Relaxed structures: In3Se4

In In3Se4, one In atom in 12 (3-fold site) was replaced by Fe or Ag. All runs used one cell of 28 atoms, in which the atoms and the lattice relaxed.

Fe substituting for In (3-fold site) in In3Se4 (R-3m), 1 in 12, spin-polarized, relaxed in r2SCAN+D3(BJ) (our DFT code) (doubtful: the run may have ended in a false, metastable or unconverged electronic or spin state):
{"group": "R3m", "cell": {"a": 7.957, "c": 37.985}, "sites": [["Fe", "3a", 0, 0, 0.927], ["In", "3a", 0, 0, 0.074], ["In", "3a", 0, 0, 0.5018], ["In", "9b", 0.0005, 0.5002, 0.9278], ["In", "9b", 0.0011, 0.5005, 0.5005], ["In", "9b", 0.0015, 0.5008, 0.0733], ["Se", "3a", 0, 0, 0.2089], ["Se", "3a", 0, 0, 0.3717], ["Se", "3a", 0, 0, 0.6283], ["Se", "3a", 0, 0, 0.7906], ["Se", "9b", 0.0203, 0.5102, 0.6245], ["Se", "9b", 0.1671, 0.3342, 0.706], ["Se", "9b", 0.1676, 0.3351, 0.1241], ["Se", "9b", 0.1686, 0.3371, 0.5431]]}

Fe substituting for In (3-fold site) in In3Se4 (R-3m), 1 in 12, spin-polarized, relaxed in rVV10 (our DFT code):
{"group": "R3m", "cell": {"a": 8.144, "c": 37.956}, "sites": [["Fe", "3a", 0, 0, 0.5712], ["In", "3a", 0, 0, 0.4273], ["In", "3a", 0, 0, 0.9973], ["In", "9b", 0, 0.5, 0.5701], ["In", "9b", 0.1674, 0.3347, 0.3328], ["In", "9b", 0.1677, 0.3355, 0.7625], ["Se", "3a", 0, 0, 0.132], ["Se", "3a", 0, 0, 0.2901], ["Se", "3a", 0, 0, 0.7105], ["Se", "3a", 0, 0, 0.8683], ["Se", "9b", 0.0018, 0.5009, 0.7104], ["Se", "9b", 0.0023, 0.5012, 0.1304], ["Se", "9b", 0.0087, 0.5043, 0.2885], ["Se", "9b", 0.18, 0.36, 0.2064]]}

Fe substituting for In (3-fold site) in In3Se4 (R-3m), 1 in 12, spin-polarized, relaxed in BEEF-vdW (VASP):
{"group": "R3m", "cell": {"a": 8.149, "c": 40.031}, "sites": [["Fe", "3a", 0, 0, 0.9292], ["In", "3a", 0, 0, 0.0757], ["In", "3a", 0, 0, 0.5017], ["In", "9b", 0.001, 0.5005, 0.5005], ["In", "9b", 0.0019, 0.501, 0.0756], ["In", "9b", 0.1677, 0.3354, 0.2584], ["Se", "3a", 0, 0, 0.2073], ["Se", "3a", 0, 0, 0.3752], ["Se", "3a", 0, 0, 0.6252], ["Se", "3a", 0, 0, 0.7918], ["Se", "9b", 0, 0.5, 0.376], ["Se", "9b", 0.0004, 0.5002, 0.2079], ["Se", "9b", 0.018, 0.509, 0.6213], ["Se", "9b", 0.1678, 0.3357, 0.125]]}

Ag substituting for In (3-fold site) in In3Se4 (R-3m), 1 in 12, relaxed in r2SCAN+D3(BJ) (our DFT code):
{"group": "R3m", "cell": {"a": 7.996, "c": 37.976}, "sites": [["Ag", "3a", 0, 0, 0.58], ["In", "3a", 0, 0, 0.4266], ["In", "3a", 0, 0, 0.999], ["In", "9b", 0.1673, 0.3347, 0.7605], ["In", "9b", 0.1676, 0.3352, 0.3323], ["In", "9b", 0.1717, 0.3435, 0.9014], ["Se", "3a", 0, 0, 0.1281], ["Se", "3a", 0, 0, 0.2919], ["Se", "3a", 0, 0, 0.7094], ["Se", "3a", 0, 0, 0.8723], ["Se", "9b", 0.1667, 0.3334, 0.4609], ["Se", "9b", 0.1675, 0.3351, 0.0433], ["Se", "9b", 0.1687, 0.3375, 0.6258], ["Se", "9b", 0.1743, 0.3485, 0.2067]]}

Ag substituting for In (3-fold site) in In3Se4 (R-3m), 1 in 12, relaxed in rVV10 (our DFT code):
{"group": "R3m", "cell": {"a": 8.187, "c": 37.877}, "sites": [["Ag", "3a", 0, 0, 0.9229], ["In", "3a", 0, 0, 0.0716], ["In", "3a", 0, 0, 0.5017], ["In", "9b", 0.0018, 0.5009, 0.5009], ["In", "9b", 0.002, 0.501, 0.0705], ["In", "9b", 0.0082, 0.5041, 0.933], ["Se", "3a", 0, 0, 0.2095], ["Se", "3a", 0, 0, 0.3682], ["Se", "3a", 0, 0, 0.6308], ["Se", "3a", 0, 0, 0.7895], ["Se", "9b", 0.0011, 0.5006, 0.7892], ["Se", "9b", 0.0021, 0.501, 0.2095], ["Se", "9b", 0.0145, 0.5073, 0.6295], ["Se", "9b", 0.1671, 0.3342, 0.7026]]}

Ag substituting for In (3-fold site) in In3Se4 (R-3m), 1 in 12, relaxed in BEEF-vdW (VASP):
{"group": "R3m", "cell": {"a": 8.189, "c": 40.06}, "sites": [["Ag", "3a", 0, 0, 0.5819], ["In", "3a", 0, 0, 0.4242], ["In", "3a", 0, 0, 0.9991], ["In", "9b", 0.1671, 0.3342, 0.7582], ["In", "9b", 0.1676, 0.3351, 0.3325], ["In", "9b", 0.1722, 0.3444, 0.9031], ["Se", "3a", 0, 0, 0.1245], ["Se", "3a", 0, 0, 0.2935], ["Se", "3a", 0, 0, 0.7084], ["Se", "3a", 0, 0, 0.8755], ["Se", "9b", 0.1667, 0.3334, 0.4575], ["Se", "9b", 0.1675, 0.3351, 0.0423], ["Se", "9b", 0.1686, 0.3372, 0.6276], ["Se", "9b", 0.1741, 0.3482, 0.2099]]}
